Relaxed structures: Pm-3m PrB6(111) on Fm-3m Au(111)

1 cell of PrB6(111) on 4 of Au(111), with [1-10] along [10-1]; the film is strained by −0.6% and −0.6% in the plane and +0.3% along its normal. The learned potential PET-MAD placed the film on the substrate, for up to three pairs of terminations. DFT then relaxed up to 6 Å on each side of the interface, with the rest of the substrate held and the rest of the film rigid, and the same atoms of each slab alone.

The interface (20 Au, 30 B and 5 Pr atoms), relaxed in r2SCAN+rVV10:
55
Lattice="5.8147 0 0 -2.9074 5.0357 0 0 0 35.84" pbc="T T F"
Au 0.001 1.676 6.912
Au 2.909 1.676 6.912
Au -1.452 4.194 6.912
Au 1.455 4.194 6.912
Au 1.454 2.514 9.34
Au 4.361 2.514 9.34
Au 0 5.032 9.34
Au 2.908 5.032 9.34
Au 1.454 0.839 11.711
Au 4.361 0.839 11.711
Au 0 3.357 11.711
Au 2.907 3.357 11.711
Au 0.005 1.677 14.044
Au 2.915 1.695 14.077
Au -1.463 4.183 14.077
Au 1.486 4.179 14.083
Au 0.024 5.023 16.332
Au -1.442 2.513 16.491
Au 1.483 2.506 16.491
Au -2.881 5.018 16.491
B 0.878 1.174 18.344
B 4.963 1.174 18.352
B 0.011 2.671 18.352
Pr 2.914 3.354 19.096
B 2.037 0.505 19.363
B 3.803 0.506 19.366
B 0.01 4.01 19.367
B 2.917 1.007 20.82
B -0.867 4.529 20.82
B 0.883 4.526 20.82
Pr 0.009 1.675 21.276
B 2.916 2.338 21.818
B -2.021 3.865 21.818
B 2.035 3.86 21.819
B 2.039 2.845 23.248
B 3.79 2.854 23.246
B 2.91 4.368 23.248
Pr 0.005 5.035 23.711
B -0.004 0.671 24.225
B -0.863 2.189 24.225
B 0.881 2.172 24.226
B 0.876 1.169 25.669
B 4.94 1.178 25.668
B 0.007 2.689 25.667
Pr 2.914 3.352 26.106
B 2.045 0.497 26.653
B 3.774 0.501 26.651
B 0.008 4.038 26.65
B 2.912 0.985 28.136
B -0.85 4.539 28.132
B 0.863 4.541 28.131
Pr -0.002 1.675 28.468
B 2.914 2.428 28.884
B -2.096 3.818 28.886
B 2.11 3.819 28.88

The strained slab of Pm-3m PrB6(111) alone (30 B and 5 Pr atoms), relaxed in r2SCAN+rVV10:
35
Lattice="5.8147 0 0 -2.9074 5.0357 0 0 0 24" pbc="T T F"
B 0.817 1.209 6.831
B 5.015 1.208 6.827
B 0.007 2.607 6.827
Pr 2.914 3.353 7.337
B 2.047 0.498 7.635
B 3.785 0.496 7.632
B 0.008 4.028 7.632
B 2.918 1.008 9.091
B -0.868 4.527 9.091
B 0.884 4.524 9.091
Pr 0.007 1.676 9.619
B 2.917 2.336 10.086
B -2.019 3.865 10.086
B 2.033 3.86 10.085
B 2.037 2.844 11.515
B 3.79 2.853 11.516
B 2.909 4.369 11.515
Pr 0.005 5.035 11.983
B -0.004 0.671 12.497
B -0.864 2.189 12.498
B 0.88 2.172 12.498
B 0.876 1.169 13.942
B 4.94 1.178 13.94
B 0.006 2.689 13.939
Pr 2.914 3.352 14.378
B 2.045 0.497 14.926
B 3.773 0.501 14.924
B 0.007 4.038 14.923
B 2.911 0.985 16.409
B -0.851 4.539 16.404
B 0.863 4.541 16.403
Pr -0.003 1.675 16.74
B 2.913 2.428 17.156
B -2.096 3.818 17.159
B 2.109 3.819 17.153
